Relaxed structures from a DFT study of a Si vacancy near the interface of SiO2 on 4H-SiC(11-20)

They can include metastable forms and reference structures, such as a clean host or a free molecule. Learned potentials proposed many of the starting structures, and made any amorphous part.

A periodic cell (C80H4O57Si105, charge -4), relaxed in r2SCAN:
246
Lattice="10.6618 0 0 0 10.0772 0 0.455 0.5969 26.1351" pbc="T T T"
Si 6.53 3.083 0.119
C 2.815 2.091 0.594
C 8.153 2.116 0.57
C 4.588 7.12 0.624
Si 0.99 7.776 0.601
Si 2.791 0.169 0.653
Si 8.132 0.256 0.741
Si 9.836 5.148 0.732
Si 4.621 5.218 0.716
C 9.903 7.048 0.734
Si 6.385 7.714 0.69
C 6.415 9.618 0.668
Si 1.006 2.627 0.778
C 0.929 4.5 0.818
C 1.082 9.597 0.84
C 6.272 4.667 0.878
Si 0.1 0.184 2.239
Si 5.431 0.255 2.169
Si 3.724 2.708 2.185
Si 8.95 2.717 2.158
C 3.639 4.597 2.241
Si 7.202 5.221 2.245
C 1.895 7.078 2.242
Si 3.659 7.738 2.191
C 3.676 9.633 2.21
C 0.079 2.07 2.285
C 8.973 4.589 2.303
Si 1.882 5.21 2.256
C 7.236 7.129 2.276
Si 9.011 7.731 2.25
C 9.009 9.635 2.267
C 5.367 2.031 2.399
Si 2.787 0.201 3.725
Si 6.308 2.702 3.746
Si 4.561 5.214 3.747
Si 1.021 7.735 3.738
C 6.341 9.624 3.749
Si 8.102 0.192 3.759
C 2.742 2.092 3.759
C 8.099 2.078 3.771
Si 0.979 2.706 3.782
C 0.983 4.587 3.825
C 6.33 4.597 3.844
Si 9.876 5.214 3.784
C 4.564 7.12 3.761
C 9.899 7.115 3.804
Si 6.34 7.752 3.759
C 1.016 9.629 3.791
Si 0.116 0.182 5.298
Si 5.448 0.203 5.262
C 0.094 2.075 5.348
Si 3.667 2.7 5.271
Si 8.981 2.702 5.289
C 3.663 4.592 5.324
Si 1.891 5.222 5.309
Si 7.213 5.219 5.323
C 1.898 7.118 5.326
C 7.228 7.117 5.334
Si 3.673 7.745 5.273
Si 9.001 7.744 5.303
C 3.673 9.634 5.302
C 9 9.631 5.329
C 5.443 2.086 5.365
C 8.991 4.591 5.351
Si 2.783 0.185 6.818
Si 8.107 0.186 6.834
Si 0.996 2.702 6.848
Si 4.558 5.22 6.833
Si 9.888 5.221 6.847
C 4.563 7.117 6.844
Si 1.01 7.742 6.834
Si 6.339 7.745 6.831
C 6.332 9.632 6.849
C 2.772 2.079 6.851
C 8.101 2.08 6.871
Si 6.323 2.704 6.859
C 1.003 4.591 6.881
C 6.33 4.593 6.895
C 9.896 7.117 6.867
C 1.005 9.63 6.867
C 5.436 2.077 8.428
C 10.768 2.079 8.424
Si 3.66 2.699 8.367
Si 8.991 2.703 8.383
C 3.67 4.588 8.403
C 9.002 4.592 8.41
Si 1.896 5.22 8.389
Si 7.225 5.223 8.39
C 1.901 7.117 8.4
C 7.233 7.119 8.396
Si 3.678 7.739 8.357
Si 9.008 7.743 8.377
C 3.668 9.628 8.388
C 8.998 9.631 8.4
Si 5.444 10.262 8.368
Si 10.774 10.262 8.382
C 2.768 2.071 9.922
C 8.101 2.078 9.948
Si 0.995 2.702 9.945
Si 6.324 2.7 9.941
Si 4.567 5.215 9.918
Si 9.898 5.221 9.918
C 4.574 7.111 9.907
C 9.907 7.116 9.934
Si 1.017 7.742 9.918
Si 6.35 7.741 9.906
C 0.997 9.634 9.946
C 6.329 9.63 9.934
Si 2.776 10.255 9.908
Si 8.107 10.259 9.916
C 1.012 4.59 9.956
C 6.343 4.589 9.954
Si 3.65 2.691 11.437
Si 3.689 7.725 11.421
C 5.426 2.078 11.504
C 10.755 2.092 11.531
Si 8.985 2.703 11.467
C 3.68 4.574 11.475
C 9.019 4.591 11.472
Si 1.913 5.221 11.474
Si 7.24 5.219 11.464
C 1.914 7.116 11.467
C 7.266 7.116 11.451
Si 9.036 7.747 11.455
C 3.662 9.615 11.467
C 8.992 9.634 11.47
Si 5.428 10.263 11.455
Si 10.768 10.269 11.473
C 2.718 2.047 12.932
C 4.636 7.047 12.906
Si 6.372 7.749 12.948
C 8.067 2.058 13.016
Si 6.312 2.698 13.045
C 6.363 4.581 13.033
Si 4.582 5.169 13.007
Si 9.934 5.241 12.973
C 9.94 7.124 13.014
Si 1.06 7.755 13.008
C 0.984 9.631 13.023
C 6.293 9.639 12.998
Si 2.751 10.244 12.99
Si 8.071 10.237 12.993
Si 1 2.735 13.07
C 1.067 4.633 13.063
Si 3.552 2.607 14.448
Si 3.845 7.692 14.397
Si 8.957 2.742 14.457
C 9.021 4.622 14.491
Si 7.269 5.31 14.5
C 2.062 7.217 14.535
C 7.248 7.17 14.5
Si 9.007 7.711 14.529
C 3.706 9.533 14.484
C 8.974 9.567 14.482
Si 10.684 10.226 14.52
C 5.338 2.049 14.574
C 10.702 2.047 14.605
C 3.712 4.509 14.609
Si 1.977 5.336 14.603
Si 5.434 10.232 14.576
H 8.485 9.941 15.388
H 2.864 2.097 15.65
O 4.746 7.277 15.739
O 0.945 5.067 15.835
O 3.045 9.488 15.815
O 6.183 9.478 15.839
O 5.463 2.697 15.893
O 6.422 5.016 15.869
Si 9.999 5.323 15.922
O 9.686 6.933 15.862
O 0.548 9.474 15.877
O 0.317 2.436 16.021
O 8.433 2.356 15.985
Si 4.977 4.288 16.01
Si 6.286 7.83 15.965
Si 1.773 8.413 15.962
Si 9.662 2.814 16.973
O 9.587 4.44 17.231
O 1.655 7.593 17.334
O 6.961 7.487 17.396
O 4.362 4.605 17.452
O 9.651 2.08 18.369
Si 1.752 7.762 18.94
Si 7.165 8.098 18.904
Si 4.613 4.266 19.017
O 8.627 8.808 18.99
O 5.875 9.064 19.09
O 3.332 8.02 19.172
O 4.082 2.794 19.311
O 6.196 4.302 19.309
O 0.644 8.876 19.343
O 3.736 10.415 19.537
O 1.437 6.417 19.781
Si 4.429 9.014 19.823
O 3.804 5.325 19.898
Si 9.348 2.092 19.969
Si 9.854 9.15 20.032
O 7.106 7.015 20.071
O 7.807 2.461 20.227
Si 3.423 1.702 20.288
O 1.833 1.958 20.281
O 9.708 0.614 20.44
O 10.272 3.144 20.742
Si 6.902 3.72 20.669
Si 2.503 5.691 20.791
O 7.759 4.905 21.322
Si 1.091 2.924 21.352
O 1.818 4.37 21.368
O 9.78 8.339 21.404
O 4.624 8.645 21.371
Si 7.092 6.355 21.567
O 5.734 3.373 21.689
O 3.959 1.623 21.794
O 2.98 6.678 21.975
O 5.56 6.309 22.079
Si 4.391 7.389 22.391
O 7.933 7.135 22.647
Si 5.146 2.262 22.72
O 1.232 2.23 22.792
Si 8.961 8.356 22.82
O 6.279 1.2 23.007
O 8.13 9.688 23.088
O 10.216 3.835 23.734
O 4.429 7.952 23.875
Si 7.533 0.839 24.021
O 4.526 2.906 24.023
O 9.97 8.068 24.03
O 8.635 1.995 24.052
Si 0.954 3.167 24.115
O 2.305 4.053 24.316
O 7.446 4.054 24.665
Si 8.992 3.538 24.88
Si 3.682 3.681 25.168
Si 3.966 8.36 25.391
O 6.603 10.595 25.374
O 4.325 5.123 25.532
Si 9.414 8.439 25.521
O 3.868 10.002 25.498
O 0.754 2.509 25.582
O 9.551 5.055 25.638
O 2.511 7.679 25.641
O 7.841 7.91 25.577
O 9.22 10.068 25.62
O 1.024 9.707 25.68
H 5.825 2.825 26.004
H 1.872 5.509 26.067

A periodic cell (C80H4O57Si105, charge -3, net moment 1 μB), relaxed in r2SCAN:
246
Lattice="10.6618 0 0 0 10.0772 0 0.455 0.5969 26.1351" pbc="T T T"
C 8.166 2.168 0.535
Si 2.79 0.182 0.605
C 2.846 2.118 0.586
Si 4.613 5.329 0.644
C 4.39 7.092 0.606
Si 8.133 0.269 0.746
Si 6.378 2.828 0.747
C 6.404 4.728 0.69
C 6.378 9.873 0.674
Si 1.059 2.7 0.801
C 0.977 4.586 0.794
Si 9.943 5.383 0.782
C 10.045 7.242 0.808
C 1.06 9.563 0.779
Si 1.161 7.708 0.901
Si 9.052 2.805 2.129
Si 0.135 0.227 2.247
Si 5.423 0.226 2.176
Si 3.733 2.751 2.171
C 3.73 4.616 2.216
Si 7.273 5.378 2.231
Si 3.772 7.741 2.161
C 3.665 9.672 2.19
C 0.148 2.116 2.287
C 5.487 2.141 2.263
C 9.048 4.675 2.266
Si 1.963 5.243 2.277
Si 9.019 7.811 2.267
C 9.033 9.72 2.257
C 1.992 7.105 2.395
C 7.369 7.16 2.359
Si 2.811 0.223 3.73
C 2.817 2.121 3.742
C 8.151 2.156 3.726
Si 4.61 5.272 3.741
Si 6.409 7.79 3.709
C 6.357 9.697 3.741
Si 8.126 0.261 3.753
Si 1.039 2.751 3.794
Si 6.37 2.775 3.766
C 1.042 4.628 3.82
C 6.374 4.647 3.778
Si 9.926 5.294 3.786
C 4.627 7.164 3.765
C 9.962 7.186 3.83
Si 1.057 7.778 3.83
C 1.042 9.673 3.793
Si 0.14 0.231 5.305
Si 5.48 0.234 5.274
C 0.141 2.124 5.337
C 5.48 2.129 5.321
Si 3.705 2.752 5.274
Si 9.029 2.765 5.276
C 3.708 4.639 5.311
C 9.032 4.649 5.33
Si 1.936 5.271 5.323
Si 7.254 5.296 5.291
C 7.254 7.184 5.348
Si 3.728 7.782 5.279
Si 9.027 7.793 5.311
C 3.704 9.677 5.297
C 9.021 9.691 5.314
C 1.953 7.163 5.37
Si 2.811 0.227 6.821
Si 8.135 0.236 6.833
C 2.808 2.124 6.836
C 8.138 2.132 6.844
Si 6.361 2.756 6.839
Si 4.595 5.271 6.833
Si 9.92 5.276 6.846
Si 6.373 7.792 6.844
C 6.36 9.683 6.848
Si 1.03 2.751 6.853
C 1.036 4.638 6.876
C 6.369 4.642 6.859
C 4.599 7.165 6.852
C 9.927 7.17 6.873
Si 1.043 7.787 6.862
C 1.031 9.678 6.864
Si 5.469 0.23 8.37
Si 10.799 0.231 8.386
C 5.468 2.126 8.399
C 10.797 2.126 8.414
Si 3.69 2.746 8.364
Si 9.021 2.752 8.376
C 3.7 4.635 8.392
C 9.031 4.639 8.398
Si 1.925 5.268 8.395
Si 7.254 5.272 8.38
C 1.929 7.163 8.414
C 7.26 7.165 8.403
Si 3.706 7.783 8.366
Si 9.034 7.789 8.386
C 3.693 9.673 8.385
C 9.022 9.68 8.393
Si 8.129 0.227 9.915
C 2.794 2.115 9.909
C 8.126 2.123 9.932
Si 1.019 2.747 9.945
Si 6.349 2.745 9.93
C 6.366 4.633 9.938
Si 4.59 5.261 9.919
Si 9.921 5.266 9.919
C 4.597 7.155 9.911
C 9.929 7.162 9.936
Si 1.039 7.786 9.932
Si 6.373 7.784 9.914
C 1.018 9.679 9.943
C 6.351 9.675 9.928
Si 2.798 10.299 9.912
C 1.036 4.634 9.951
Si 3.671 2.733 11.432
Si 3.708 7.766 11.43
C 5.448 2.121 11.486
C 10.775 2.134 11.52
Si 9.005 2.745 11.464
C 3.699 4.616 11.468
C 9.038 4.634 11.465
Si 1.932 5.264 11.478
Si 7.259 5.262 11.463
C 1.933 7.158 11.475
C 7.283 7.158 11.453
Si 9.054 7.789 11.462
C 3.681 9.657 11.465
C 9.009 9.677 11.465
Si 5.447 10.305 11.453
Si 10.786 10.311 11.476
C 2.734 2.085 12.918
C 4.648 7.088 12.911
C 8.087 2.099 13.008
Si 6.332 2.738 13.037
C 6.378 4.621 13.027
Si 4.597 5.21 13.008
Si 9.947 5.282 12.977
C 9.955 7.165 13.015
Si 1.075 7.794 13.021
Si 6.385 7.788 12.954
C 0.998 9.671 13.02
C 6.306 9.679 12.993
Si 2.764 10.282 12.994
Si 8.086 10.278 12.993
Si 1.017 2.776 13.065
C 1.08 4.673 13.059
Si 3.567 2.641 14.437
Si 3.853 7.73 14.407
Si 8.974 2.78 14.458
C 9.03 4.66 14.491
Si 7.275 5.348 14.509
C 7.259 7.207 14.5
C 2.072 7.254 14.549
Si 9.018 7.749 14.535
C 3.713 9.57 14.492
C 8.988 9.606 14.479
Si 10.7 10.265 14.522
C 5.355 2.084 14.559
C 10.721 2.087 14.597
C 3.722 4.543 14.597
Si 1.989 5.373 14.606
Si 5.444 10.267 14.577
H 8.497 9.983 15.383
H 2.879 2.125 15.635
O 4.757 7.314 15.741
O 0.956 5.101 15.834
O 3.059 9.519 15.827
O 6.196 9.517 15.834
O 5.477 2.728 15.876
O 6.412 5.052 15.871
Si 10.01 5.358 15.927
O 9.699 6.969 15.86
O 0.562 9.516 15.875
O 8.458 2.385 15.983
O 0.341 2.479 16.006
Si 4.973 4.312 16.006
Si 6.298 7.869 15.967
Si 1.779 8.447 15.993
Si 9.691 2.843 16.973
O 9.6 4.468 17.23
O 4.293 4.568 17.434
O 6.986 7.509 17.376
O 1.62 7.64 17.366
O 9.715 2.101 18.36
Si 4.483 4.081 18.968
Si 1.699 7.628 18.991
Si 7.076 7.929 18.96
O 5.831 8.965 19.134
O 3.723 2.699 19.223
O 6.053 3.863 19.205
O 3.28 7.9 19.233
O 8.549 8.489 19.294
O 0.554 8.607 19.547
O 3.704 10.306 19.595
O 1.47 6.184 19.698
Si 9.334 1.939 19.931
O 6.732 6.684 19.907
Si 4.387 8.89 19.864
O 3.862 5.16 19.971
O 7.763 2.183 20.14
O 9.712 0.471 20.34
Si 3.216 1.578 20.261
O 1.616 1.735 20.323
Si 9.789 8.944 20.304
Si 6.804 3.393 20.567
O 10.134 3.011 20.837
Si 2.499 5.516 20.775
O 7.583 4.637 21.178
O 1.781 4.193 21.341
Si 0.976 2.788 21.377
Si 6.985 6.117 21.424
O 4.587 8.506 21.405
O 5.74 2.977 21.671
O 3.673 1.609 21.803
O 9.748 8.443 21.783
O 2.95 6.501 21.974
O 5.559 6.193 22.205
O 8.123 6.856 22.189
Si 4.342 7.251 22.416
Si 4.936 2.05 22.71
O 1.092 2.178 22.868
O 5.814 0.793 23.127
Si 8.733 8.015 23.183
O 7.824 9.384 23.23
O 4.268 7.854 23.884
O 8.016 1.871 24.033
O 4.482 2.888 23.992
O 10.035 3.604 23.978
Si 7.133 10.571 24.043
O 10.106 8.175 24.108
Si 0.88 3.082 24.202
O 2.216 4.021 24.333
O 7.658 4.429 24.384
O 7.817 7.202 24.546
Si 8.657 3.185 24.759
Si 3.651 3.69 25.121
Si 7.89 5.796 25.292
Si 3.902 8.351 25.395
O 3.794 10.025 25.435
O 4.363 5.091 25.493
Si 10.255 8.96 25.483
O 6.423 10.289 25.515
O 2.332 7.837 25.632
O 0.855 10.04 25.6
O 9.052 10.056 25.586
O 0.775 2.496 25.7
O 9.483 5.551 25.662
H 6.062 2.892 25.751
H 1.955 5.577 26.055

A periodic cell (C80H4O57Si105, charge -3, net moment 1 μB), relaxed in r2SCAN:
246
Lattice="10.6618 0 0 0 10.0772 0 0.455 0.5969 26.1351" pbc="T T T"
Si 6.576 3.222 0.106
C 2.814 2.071 0.6
C 8.19 2.22 0.556
Si 6.441 6.809 0.602
C 4.561 7.065 0.613
Si 0.995 7.774 0.604
C 6.405 9.935 0.598
Si 2.784 0.152 0.652
Si 8.164 0.336 0.722
Si 9.848 5.175 0.737
C 9.905 7.068 0.735
Si 1.004 2.616 0.774
C 0.928 4.494 0.816
C 6.287 4.907 0.849
Si 4.486 5.187 0.76
C 1.073 9.592 0.837
Si 0.102 0.178 2.244
Si 5.416 0.261 2.15
Si 3.71 2.677 2.202
Si 8.979 2.729 2.174
C 1.903 7.072 2.239
Si 3.675 7.728 2.187
Si 9.01 7.742 2.241
C 3.673 9.624 2.206
C 8.998 9.653 2.247
C 0.089 2.063 2.287
C 3.619 4.562 2.273
C 8.992 4.588 2.316
Si 1.865 5.205 2.268
C 7.264 7.077 2.284
C 5.381 2.063 2.379
Si 7.239 5.189 2.377
Si 2.783 0.182 3.732
Si 1.025 7.73 3.74
Si 6.338 7.749 3.73
C 6.337 9.625 3.722
Si 8.1 0.194 3.753
C 2.744 2.072 3.766
C 8.102 2.079 3.767
Si 0.982 2.695 3.791
Si 6.304 2.676 3.765
C 0.985 4.58 3.831
Si 4.552 5.204 3.77
Si 9.886 5.222 3.802
C 4.567 7.106 3.753
C 9.901 7.123 3.797
C 1.012 9.62 3.791
C 6.317 4.565 3.869
Si 0.114 0.175 5.302
Si 5.448 0.185 5.263
C 0.096 2.069 5.347
Si 3.667 2.685 5.282
Si 8.983 2.697 5.295
C 3.662 4.58 5.33
Si 1.891 5.216 5.32
Si 7.215 5.217 5.343
C 1.899 7.11 5.324
C 7.224 7.116 5.317
Si 3.675 7.734 5.276
Si 9 7.742 5.303
C 3.672 9.622 5.299
C 8.995 9.629 5.319
C 5.442 2.068 5.368
C 8.991 4.588 5.353
Si 2.782 0.176 6.822
Si 8.107 0.18 6.834
Si 4.557 5.213 6.843
C 4.563 7.109 6.841
Si 1.01 7.735 6.837
Si 6.339 7.738 6.828
C 6.332 9.624 6.843
C 2.772 2.07 6.852
C 8.102 2.074 6.868
Si 0.996 2.695 6.855
Si 6.324 2.693 6.865
C 1.002 4.585 6.882
C 6.33 4.584 6.896
Si 9.889 5.217 6.855
C 9.895 7.112 6.862
C 1.003 9.623 6.864
C 5.437 2.07 8.426
C 10.768 2.073 8.423
Si 3.66 2.691 8.372
Si 8.992 2.697 8.386
C 3.67 4.581 8.404
C 9.002 4.586 8.409
Si 1.896 5.215 8.394
Si 7.226 5.217 8.396
C 1.901 7.111 8.398
C 7.232 7.112 8.39
Si 3.677 7.732 8.359
Si 9.008 7.737 8.378
C 3.667 9.62 8.386
C 8.997 9.626 8.395
Si 5.443 10.254 8.369
Si 10.774 10.255 8.384
C 2.768 2.065 9.921
C 8.101 2.072 9.945
Si 0.995 2.696 9.949
Si 6.324 2.693 9.944
Si 4.566 5.21 9.923
Si 9.899 5.216 9.921
C 4.574 7.105 9.905
C 9.907 7.111 9.93
Si 1.016 7.736 9.92
Si 6.35 7.735 9.906
C 0.996 9.628 9.944
C 6.329 9.624 9.929
Si 2.775 10.249 9.911
Si 8.106 10.254 9.916
C 1.012 4.585 9.956
C 6.342 4.583 9.953
Si 3.649 2.686 11.44
C 7.265 7.111 11.448
Si 3.689 7.719 11.423
C 5.426 2.073 11.502
C 10.755 2.087 11.529
Si 8.985 2.698 11.468
C 3.679 4.569 11.475
C 9.018 4.586 11.47
Si 1.913 5.216 11.477
Si 7.24 5.214 11.466
C 1.914 7.111 11.465
Si 9.036 7.742 11.456
C 3.662 9.61 11.464
C 8.991 9.629 11.467
Si 5.427 10.258 11.454
Si 10.767 10.264 11.475
C 2.718 2.042 12.932
C 4.635 7.042 12.905
Si 6.37 7.745 12.948
C 8.067 2.054 13.012
Si 6.313 2.694 13.045
C 6.363 4.577 13.031
Si 4.582 5.165 13.01
Si 9.934 5.237 12.974
C 9.94 7.12 13.011
Si 1.06 7.75 13.009
C 0.983 9.627 13.021
C 6.291 9.635 12.995
Si 2.749 10.239 12.991
Si 8.07 10.233 12.992
Si 1 2.731 13.071
C 1.066 4.629 13.062
Si 3.551 2.602 14.45
Si 3.844 7.687 14.398
Si 8.956 2.738 14.455
C 9.021 4.618 14.489
Si 7.27 5.307 14.5
C 2.062 7.213 14.535
C 7.248 7.166 14.498
Si 9.007 7.708 14.529
C 3.706 9.528 14.483
C 8.973 9.563 14.479
Si 10.683 10.222 14.52
C 5.339 2.046 14.575
C 10.7 2.043 14.605
C 3.711 4.505 14.608
Si 1.977 5.332 14.606
Si 5.433 10.228 14.577
H 8.482 9.938 15.385
H 2.861 2.092 15.65
O 4.747 7.273 15.738
O 0.944 5.062 15.836
O 3.044 9.487 15.812
O 6.184 9.476 15.836
O 5.461 2.694 15.892
O 6.423 5.012 15.867
Si 9.998 5.32 15.922
O 9.686 6.93 15.859
O 0.546 9.47 15.875
O 0.311 2.433 16.02
O 8.426 2.352 15.979
Si 4.978 4.286 16.01
Si 6.287 7.828 15.964
Si 1.772 8.41 15.962
Si 9.654 2.812 16.969
O 9.582 4.437 17.229
O 1.656 7.594 17.336
O 6.961 7.49 17.398
O 4.367 4.606 17.453
O 9.632 2.079 18.366
Si 1.75 7.769 18.941
Si 7.168 8.112 18.899
Si 4.616 4.273 19.018
O 8.627 8.831 18.981
O 5.872 9.071 19.089
O 3.332 8.017 19.178
O 4.118 2.788 19.31
O 6.196 4.337 19.329
O 0.646 8.89 19.342
O 3.72 10.415 19.546
O 1.427 6.43 19.79
Si 4.426 9.018 19.821
O 3.783 5.311 19.901
Si 9.337 2.103 19.964
Si 9.855 9.168 20.021
O 7.125 7.038 20.077
O 7.799 2.476 20.239
Si 3.422 1.714 20.277
O 1.837 1.995 20.262
O 9.706 0.629 20.446
O 10.262 3.161 20.733
Si 6.904 3.743 20.679
Si 2.491 5.698 20.794
Si 1.081 2.942 21.337
O 7.767 4.922 21.339
O 1.798 4.39 21.395
O 9.775 8.356 21.395
O 4.625 8.657 21.372
Si 7.104 6.377 21.567
O 5.742 3.389 21.712
O 3.941 1.646 21.794
O 2.984 6.681 21.977
O 5.57 6.319 22.076
Si 4.396 7.393 22.378
Si 5.143 2.26 22.705
O 7.93 7.166 22.66
O 1.201 2.227 22.775
Si 8.971 8.38 22.813
O 6.271 1.184 22.983
O 8.15 9.72 23.102
O 10.238 3.872 23.755
O 4.442 7.941 23.872
Si 7.53 0.875 23.995
O 9.986 8.113 24.025
O 8.579 2.073 24.066
O 4.563 2.866 24.053
Si 0.96 3.151 24.105
O 2.323 4.016 24.311
O 7.469 4.183 24.669
Si 9.008 3.615 24.874
Si 3.684 3.632 25.166
Si 3.97 8.348 25.377
O 6.569 10.633 25.372
O 4.325 5.079 25.544
O 7.865 7.923 25.546
Si 9.441 8.486 25.515
O 3.872 9.987 25.504
O 0.754 2.498 25.578
O 9.532 5.151 25.628
O 2.506 7.684 25.634
O 9.188 10.109 25.601
O 0.997 9.704 25.681
H 5.84 3.004 26.05
H 1.869 5.505 26.064

A periodic cell (C80H4O57Si105, charge -2), relaxed in r2SCAN:
246
Lattice="10.6618 0 0 0 10.0772 0 0.455 0.5969 26.1351" pbc="T T T"
C 8.047 2.153 0.328
Si 2.82 0.149 0.627
C 2.813 2.074 0.591
Si 6.291 2.72 0.75
C 4.73 7.066 0.743
C 1.081 9.503 0.742
Si 1.002 2.611 0.768
C 0.917 4.507 0.781
Si 4.564 5.18 0.769
Si 9.898 5.323 0.817
C 10.099 7.161 0.757
C 6.242 7.282 0.832
C 6.295 4.549 0.855
Si 1.213 7.661 0.882
O 6.242 9.991 0.851
Si 8.977 2.635 2.06
C 7.123 7.073 2.071
Si 0.058 0.118 2.213
C 0.097 2.013 2.239
Si 3.681 2.665 2.208
Si 8.969 7.811 2.175
C 3.7 9.613 2.207
Si 5.458 0.207 2.25
C 5.441 2.069 2.288
C 3.654 4.534 2.269
C 9.001 4.544 2.264
Si 1.894 5.153 2.291
Si 7.228 5.183 2.324
Si 3.757 7.708 2.264
C 9.019 9.616 2.276
C 2.007 7.022 2.37
Si 8.135 0.145 3.706
C 2.769 2.031 3.747
C 8.109 2.052 3.699
C 9.868 7.064 3.747
Si 6.364 7.718 3.708
Si 2.791 0.138 3.75
Si 0.983 2.648 3.772
Si 6.337 2.672 3.792
C 0.993 4.533 3.815
C 6.323 4.544 3.837
Si 4.561 5.179 3.795
Si 9.876 5.175 3.788
C 4.599 7.078 3.801
Si 1.002 7.697 3.796
C 1.03 9.583 3.764
C 6.338 9.6 3.753
Si 0.113 0.134 5.291
Si 5.456 0.14 5.291
C 0.109 2.03 5.318
C 5.444 2.033 5.33
Si 3.667 2.66 5.288
Si 8.994 2.66 5.263
C 8.997 4.547 5.332
C 3.664 4.551 5.33
Si 1.889 5.179 5.328
Si 7.228 5.193 5.325
C 1.894 7.073 5.339
C 7.238 7.084 5.278
Si 3.677 7.704 5.306
Si 9.006 7.715 5.279
C 3.678 9.59 5.307
C 8.996 9.601 5.317
C 2.776 2.038 6.84
C 8.109 2.04 6.833
Si 0.997 2.661 6.847
Si 6.333 2.663 6.85
Si 9.891 5.184 6.846
C 4.57 7.077 6.846
C 9.895 7.081 6.844
Si 6.347 7.706 6.814
C 6.34 9.591 6.846
Si 2.782 10.219 6.832
Si 8.118 10.221 6.833
C 1.004 4.549 6.872
C 6.337 4.554 6.872
Si 4.563 5.184 6.85
Si 1.008 7.704 6.853
C 1.005 9.593 6.854
C 5.443 2.042 8.401
C 10.772 2.043 8.406
Si 3.666 2.664 8.372
Si 8.996 2.668 8.369
C 3.675 4.552 8.398
C 9.007 4.557 8.393
Si 1.9 5.185 8.393
Si 7.232 5.188 8.387
C 1.905 7.081 8.397
C 7.236 7.082 8.37
Si 3.681 7.704 8.368
Si 9.01 7.709 8.371
C 3.672 9.592 8.384
C 9.001 9.597 8.392
Si 5.449 10.224 8.374
Si 10.776 10.226 8.383
C 2.772 2.038 9.912
C 8.106 2.046 9.926
Si 0.999 2.67 9.942
Si 6.329 2.669 9.933
C 1.016 4.557 9.947
C 6.348 4.557 9.939
Si 4.572 5.182 9.923
Si 9.901 5.19 9.913
C 4.579 7.077 9.903
C 9.909 7.084 9.919
Si 1.02 7.71 9.922
Si 6.355 7.709 9.901
C 1.001 9.602 9.937
C 6.334 9.598 9.925
Si 2.78 10.222 9.914
Si 8.112 10.226 9.915
Si 3.656 2.663 11.434
C 7.269 7.088 11.441
Si 3.694 7.696 11.425
Si 9.039 7.719 11.449
C 5.431 2.049 11.489
C 10.761 2.063 11.517
Si 8.991 2.674 11.456
C 3.685 4.545 11.471
C 9.024 4.562 11.459
Si 1.918 5.192 11.475
Si 7.246 5.191 11.458
C 1.918 7.086 11.462
C 3.666 9.586 11.462
C 8.996 9.606 11.461
Si 5.432 10.234 11.453
Si 10.772 10.241 11.472
C 2.725 2.021 12.926
C 4.641 7.021 12.906
Si 6.376 7.725 12.948
C 8.07 2.033 12.996
Si 6.317 2.674 13.038
C 6.368 4.557 13.025
Si 4.586 5.145 13.008
Si 9.94 5.215 12.966
C 9.945 7.099 13.003
Si 1.065 7.729 13.008
C 0.989 9.605 13.017
C 6.297 9.615 12.993
Si 2.756 10.218 12.99
Si 8.075 10.212 12.987
Si 1.005 2.71 13.064
C 1.072 4.607 13.057
Si 3.556 2.583 14.447
Si 8.96 2.72 14.436
Si 3.853 7.668 14.401
C 9.027 4.601 14.479
Si 7.276 5.289 14.495
C 7.253 7.149 14.503
C 2.068 7.194 14.537
Si 9.013 7.69 14.522
C 3.714 9.51 14.483
C 8.979 9.545 14.474
Si 10.688 10.202 14.516
C 5.344 2.029 14.572
C 10.703 2.022 14.595
C 3.717 4.486 14.61
Si 1.983 5.313 14.603
Si 5.44 10.212 14.576
H 8.488 9.918 15.379
H 2.862 2.072 15.645
O 4.757 7.258 15.745
O 0.95 5.045 15.835
O 3.053 9.47 15.813
O 6.191 9.464 15.839
O 5.464 2.679 15.893
O 6.434 4.995 15.867
Si 10.003 5.304 15.911
O 9.693 6.915 15.854
O 0.552 9.453 15.874
O 8.422 2.337 15.959
O 0.309 2.418 16.01
Si 4.987 4.272 16.008
Si 6.295 7.818 15.973
Si 1.78 8.396 15.96
Si 9.647 2.802 16.944
O 9.579 4.424 17.219
O 6.956 7.511 17.431
O 1.679 7.595 17.351
O 4.396 4.612 17.462
O 9.612 2.071 18.346
Si 1.767 7.835 18.944
Si 7.195 8.163 18.913
Si 4.611 4.332 19.034
O 8.643 8.911 18.968
O 5.893 9.106 19.144
O 3.346 8.089 19.197
O 0.672 8.98 19.304
O 4.067 2.869 19.366
O 6.177 4.394 19.406
O 3.75 10.481 19.6
Si 9.329 2.155 19.935
O 3.787 5.397 19.9
O 1.437 6.536 19.858
Si 4.441 9.072 19.858
Si 9.884 9.246 19.99
O 7.219 7.12 20.131
O 7.797 2.526 20.241
Si 3.367 1.774 20.292
O 1.778 2.026 20.297
O 9.732 0.7 20.46
O 10.232 3.269 20.668
Si 6.92 3.789 20.726
Si 2.511 5.771 20.817
Si 1.027 3.038 21.313
O 1.802 4.452 21.395
O 7.785 4.973 21.391
O 9.836 8.402 21.357
O 4.619 8.707 21.419
Si 7.189 6.459 21.614
O 3.82 1.74 21.835
O 5.801 3.348 21.78
O 3.044 6.689 22.041
O 5.656 6.402 22.13
Si 4.443 7.436 22.421
Si 5.07 2.256 22.71
O 8.028 7.265 22.724
O 0.987 2.387 22.793
Si 9.073 8.502 22.789
O 8.297 9.901 22.946
O 6.066 1.047 23.044
O 8.288 2.438 23.504
Si 7.522 1.006 23.791
O 4.504 7.945 23.937
O 10.16 4.069 24.046
O 10.145 8.29 23.977
O 4.537 2.918 24.055
Si 0.883 3.256 24.163
O 2.281 4.073 24.325
O 7.559 4.776 24.366
Si 8.695 3.579 24.621
Si 3.653 3.678 25.16
Si 4.132 8.379 25.456
Si 10.248 8.902 25.483
O 0.861 9.957 25.549
O 4.023 10.029 25.51
O 0.752 2.498 25.583
O 4.324 5.102 25.558
Si 7.676 5.866 25.599
O 9.294 5.679 25.742
O 7.304 7.468 25.69
O 2.625 7.777 25.747
O 8.934 9.762 25.739
H 5.928 2.865 25.752
H 1.894 5.517 26.05
Si 7.974 0.938 26.074
